Relaxed structures: Fm-3m GdSb(100) on Fm-3m TaN(100)

1 cell of GdSb(100) on 2 of TaN(100), with [01-1] along [001]; the film is strained by −0.4% and −0.4% in the plane and +0.3% along its normal. The learned potential PET-MAD placed the film on the substrate, for up to three pairs of terminations. DFT then relaxed up to 6 Å on each side of the interface, with the rest of the substrate held and the rest of the film rigid, and the same atoms of each slab alone.

The interface (4 Gd, 12 N, 4 Sb and 12 Ta atoms), relaxed in r2SCAN+rVV10:
32
Lattice="3.1032 3.1032 0 -3.1032 3.1032 0 0 0 38.4" pbc="T T F"
N -0.277 3.003 7.543
N 2.826 3.003 7.543
Ta 1.272 1.448 7.904
Ta 1.272 4.551 7.904
Ta -0.238 3.025 9.829
Ta 2.865 3.025 9.829
N 1.314 1.476 10.08
N 1.314 4.58 10.08
N -0.301 3.011 12.084
N 2.802 3.011 12.084
Ta 1.259 1.462 12.295
Ta 1.259 4.565 12.295
Ta 0.006 3.022 14.263
Ta 2.901 3.011 14.297
N -1.657 4.479 14.549
N 1.457 4.661 14.498
N -0.062 3.001 16.523
N 2.858 3.004 16.522
Ta 1.39 4.642 16.712
Ta -1.711 4.473 16.806
Ta -0.279 3.021 18.771
N 1.424 4.433 18.816
Ta 0.023 6.135 18.757
N 1.425 1.603 19.037
Gd 1.428 2.294 21.544
Sb -1.675 2.38 21.519
Gd -1.669 2.474 24.664
Sb 1.434 2.467 24.662
Sb -1.671 2.478 27.732
Gd 1.433 2.475 27.811
Gd -1.674 2.476 30.719
Sb 1.431 2.478 30.968

The strained slab of Fm-3m GdSb(100) alone (4 Gd and 4 Sb atoms), relaxed in r2SCAN+rVV10:
8
Lattice="3.1032 3.1032 0 -3.1032 3.1032 0 0 0 23.04" pbc="T T F"
Sb -1.801 2.324 6.734
Gd 1.303 2.324 6.957
Gd -1.801 2.323 9.907
Sb 1.302 2.322 9.992
Sb -1.802 2.322 13.026
Gd 1.302 2.319 13.105
Gd -1.805 2.32 16.013
Sb 1.3 2.321 16.262
